Relaxed structures: I222 Ag2BaSnS4(010) on R3m InSe(0001)

1 cell of Ag2BaSnS4(010) on 4 of InSe(0001), with [100] along [10-10]; the film is strained by +1.8% and −0.6% in the plane and −0.8% along its normal. The learned potential PET-MAD placed the film on the substrate, for up to three pairs of terminations. DFT then relaxed up to 6 Å on each side of the interface, with the rest of the substrate held and the rest of the film rigid, and the same atoms of each slab alone.

The interface (14 Ag, 7 Ba, 24 In, 28 S, 24 Se and 7 Sn atoms), relaxed in r2SCAN+rVV10:
104
Lattice="0 6.9663 0 -8.044 0 0 0 0 64" pbc="T T F"
Se -8.039 0.006 7.481
Se -4.017 0.006 7.481
Se -6.028 3.489 7.481
Se -2.006 3.489 7.481
In -8.039 2.328 8.754
In -4.017 2.328 8.754
In -6.028 5.812 8.754
In -2.006 5.812 8.754
In -4.022 2.322 11.55
In 0 2.322 11.55
In -6.033 5.805 11.55
In -2.011 5.805 11.55
Se -4.022 0 12.82
Se 0 0 12.82
Se -6.033 3.483 12.82
Se -2.011 3.483 12.82
Se -4.022 2.322 15.924
Se 0 2.322 15.924
Se -6.033 5.805 15.924
Se -2.011 5.805 15.924
In -6.033 1.161 17.194
In -2.011 1.161 17.194
In -4.022 4.644 17.194
In 0 4.644 17.194
In -6.033 1.161 19.982
In -2.011 1.161 19.982
In -4.022 4.644 19.982
In 0 4.644 19.982
Se -4.022 2.322 21.253
Se 0 2.322 21.253
Se -6.033 5.805 21.253
Se -2.011 5.805 21.253
Se -6.033 1.161 24.357
Se -2.011 1.161 24.357
Se -4.022 4.644 24.357
Se 0 4.644 24.357
In -4.022 0.007 25.62
In -6.039 3.48 25.63
In -2.005 3.485 25.622
In -0.001 6.962 25.63
In -4.005 0.011 28.403
In -6.03 3.46 28.423
In -1.99 3.479 28.41
In -0.003 6.955 28.432
Se -4.014 4.65 29.623
Se -6.031 1.132 29.692
Se -2.006 1.176 29.701
Se -8.03 4.628 29.728
S -5.363 3.147 32.448
S -2.364 5.93 32.438
Sn -3.864 4.542 33.692
Ag -2.422 0.982 33.778
Ag -5.322 1.141 33.806
Ba -7.891 4.543 33.804
S -2.46 3.066 35.045
S -5.264 6.014 35.053
S -6.518 2.499 36
S -1.209 6.591 35.995
Ba -3.863 1.062 37.338
Ag -1.346 4.528 37.345
Ag -6.379 4.569 37.338
Sn -7.885 1.06 37.359
S -1.211 2.483 38.734
S -6.513 6.607 38.734
S -5.246 3.139 39.527
S -2.481 5.951 39.527
Ag -5.39 1.068 40.901
Ag -2.344 1.061 40.895
Ba -7.886 4.545 40.908
Sn -3.863 4.544 40.904
S -2.491 3.124 42.279
S -5.233 5.966 42.279
S -6.503 2.468 43.072
S -1.224 6.622 43.072
Sn -7.885 1.061 44.45
Ag -6.366 4.544 44.44
Ag -1.368 4.551 44.446
Ba -3.864 1.062 44.453
S -1.211 2.483 45.824
S -6.513 6.607 45.825
S -5.246 3.139 46.617
S -2.481 5.951 46.617
Ag -5.39 1.068 47.991
Ag -2.344 1.061 47.985
Ba -7.886 4.545 47.999
Sn -3.863 4.544 47.995
S -2.491 3.124 49.37
S -5.233 5.966 49.369
S -6.503 2.468 50.163
S -1.224 6.622 50.163
Sn -7.886 1.063 51.538
Ag -6.362 4.517 51.544
Ba -3.865 1.062 51.582
Ag -1.366 4.579 51.551
S -1.216 2.504 52.887
S -6.515 6.585 52.888
S -5.229 3.045 53.891
S -2.504 6.044 53.891
Ba -7.891 4.538 55.009
Ag -5.316 0.92 55.115
Ag -2.421 1.205 55.114
Sn -3.87 4.548 55.275
S -2.334 3.196 56.516
S -5.407 5.896 56.519

The strained slab of I222 Ag2BaSnS4(010) alone (14 Ag, 7 Ba, 28 S and 7 Sn atoms), relaxed in r2SCAN+rVV10:
56
Lattice="0 6.9663 0 -8.044 0 0 0 0 38.4" pbc="T T F"
S -5.402 3.196 7.13
S -2.322 5.893 7.132
Sn -3.863 4.544 8.372
Ag -2.421 0.922 8.527
Ag -5.312 1.206 8.535
Ba -7.886 4.544 8.639
S -2.5 3.046 9.757
S -5.224 6.045 9.757
S -6.507 2.499 10.761
S -1.218 6.593 10.757
Sn -7.885 1.061 12.112
Ba -3.865 1.059 12.075
Ag -1.364 4.518 12.089
Ag -6.364 4.575 12.089
S -1.211 2.483 13.485
S -6.513 6.607 13.485
S -5.246 3.139 14.278
S -2.481 5.951 14.278
Ag -2.344 1.061 15.646
Ag -5.39 1.068 15.652
Ba -7.886 4.545 15.66
Sn -3.863 4.544 15.656
S -2.491 3.124 17.03
S -5.233 5.966 17.03
S -6.503 2.468 17.823
S -1.224 6.622 17.823
Sn -7.885 1.061 19.201
Ba -3.864 1.062 19.205
Ag -6.366 4.544 19.192
Ag -1.368 4.551 19.197
S -1.211 2.483 20.575
S -6.513 6.607 20.576
S -5.246 3.139 21.369
S -2.481 5.951 21.369
Ag -5.39 1.068 22.743
Ag -2.344 1.061 22.737
Sn -3.863 4.544 22.746
Ba -7.886 4.545 22.75
S -2.491 3.124 24.121
S -5.233 5.966 24.121
S -6.503 2.468 24.914
S -1.224 6.622 24.914
Sn -7.886 1.063 26.289
Ba -3.865 1.062 26.333
Ag -6.362 4.517 26.295
Ag -1.366 4.579 26.302
S -1.216 2.504 27.638
S -6.515 6.585 27.64
S -5.229 3.045 28.642
S -2.504 6.044 28.643
Ba -7.891 4.538 29.76
Ag -5.316 0.92 29.867
Ag -2.421 1.205 29.865
Sn -3.87 4.548 30.026
S -2.334 3.196 31.267
S -5.407 5.896 31.27
